Relaxed structures: Ge/Si0.90625Sn0.09375 on Si(110)

Each layer is strained to the substrate's lattice, and an alloy is one quasirandom cell.

A superlattice of the two layers (Ge64Si58Sn6), relaxed in r2SCAN:
128
Lattice="7.682 0 0 0 10.864 0 0 0 32.1378" pbc="T T T"
Ge 3.876 0.084 0.963
Ge 7.669 0.137 1.009
Ge 5.785 3.945 1.01
Ge 1.893 3.974 1.026
Ge 7.674 5.418 0.994
Ge 5.799 9.503 1.035
Ge 1.911 9.608 1.14
Ge 3.844 5.315 1.173
Ge 7.678 6.758 3.037
Ge 3.864 1.328 3.062
Ge 7.666 1.32 3.123
Ge 1.912 2.701 3.087
Ge 5.776 2.739 3.112
Ge 3.849 6.764 3.105
Ge 1.919 8.178 3.093
Ge 5.767 8.19 3.079
Ge 3.842 0.014 5.111
Ge 1.927 4.047 5.112
Ge 5.76 4.072 5.134
Ge 0.009 5.468 5.106
Ge 5.757 9.459 5.142
Ge 0.001 10.856 5.145
Ge 3.836 5.476 5.156
Ge 1.927 9.456 5.152
Ge 0.001 1.328 7.172
Ge 3.842 1.329 7.159
Ge 1.921 2.741 7.163
Ge 5.763 2.743 7.168
Ge 0.006 6.758 7.169
Ge 3.838 6.758 7.205
Ge 1.924 8.171 7.201
Ge 5.761 8.161 7.185
Ge 3.843 0.03 9.218
Ge 7.681 0.03 9.224
Ge 1.919 4.036 9.218
Ge 5.764 4.039 9.223
Ge 3.84 5.444 9.234
Ge 0.002 5.451 9.218
Ge 1.92 9.485 9.233
Ge 5.763 9.479 9.219
Ge 3.842 1.332 11.271
Ge 7.681 1.331 11.272
Ge 1.919 2.74 11.268
Ge 5.763 2.742 11.273
Ge 0.002 6.754 11.27
Ge 3.839 6.756 11.27
Ge 1.92 8.173 11.271
Ge 5.761 8.166 11.257
Ge 3.844 0.03 13.322
Ge 7.677 0.029 13.316
Ge 1.918 4.034 13.322
Ge 5.762 4.037 13.326
Ge 0 5.457 13.327
Ge 3.84 5.451 13.311
Ge 1.919 9.483 13.309
Ge 5.761 9.475 13.293
Ge 3.842 6.761 15.346
Ge 5.758 8.194 15.345
Ge 3.846 1.307 15.396
Ge 7.674 1.304 15.386
Ge 1.918 2.728 15.375
Ge 5.761 2.751 15.392
Ge 7.679 6.763 15.381
Ge 1.922 8.187 15.354
Si 1.921 4.089 17.329
Si 3.823 5.425 17.31
Si 1.922 9.499 17.339
Si 5.755 9.501 17.334
Si 5.757 4.114 17.356
Si 0.014 5.42 17.357
Si 0 10.826 17.364
Si 3.836 10.844 17.388
Si 0.006 1.407 19.213
Si 1.907 2.75 19.247
Si 5.769 2.718 19.238
Si 3.813 6.754 19.23
Si 5.759 8.038 19.156
Si 3.83 1.412 19.264
Si 0.019 6.755 19.29
Si 1.915 8.153 19.256
Si 3.851 5.299 21.072
Si 1.902 9.66 21.064
Si 0.082 0.195 21.193
Si 3.758 0.152 21.232
Si 1.891 4.034 21.23
Si 5.777 3.994 21.201
Si 7.654 5.407 21.242
Sn 5.782 9.516 21.215
Si 0.017 1.386 23.234
Si 3.82 1.38 23.242
Si 5.756 2.724 23.218
Si 1.92 2.754 23.239
Sn 3.917 6.649 23.197
Si 7.607 6.659 23.241
Sn 1.814 8.293 23.174
Si 5.881 8.158 23.339
Si 3.861 0.038 25.208
Si 7.672 0.059 25.22
Si 1.897 4.035 25.209
Si 5.774 4.026 25.215
Si 0.003 5.394 25.211
Si 5.783 9.522 25.219
Si 3.828 5.305 25.313
Si 1.913 9.617 25.311
Si 3.847 1.409 27.134
Si 7.674 1.401 27.135
Si 1.899 2.721 27.14
Si 5.779 2.713 27.147
Si 0.014 6.762 27.137
Si 3.822 6.762 27.135
Si 5.762 8.064 27.055
Si 1.915 8.164 27.15
Si 3.849 5.329 28.993
Si 1.909 9.633 28.984
Si 3.758 0.136 29.096
Si 0.086 0.158 29.091
Si 5.774 4.027 29.079
Si 1.898 4.05 29.098
Si 7.661 5.418 29.098
Sn 5.777 9.498 29.149
Si 0.025 1.411 31.088
Si 3.819 1.401 31.078
Si 5.759 2.715 31.064
Si 1.925 2.763 31.099
Sn 3.909 6.638 31.142
Si 7.616 6.658 31.102
Sn 1.818 8.282 31.102
Si 5.882 8.12 31.259
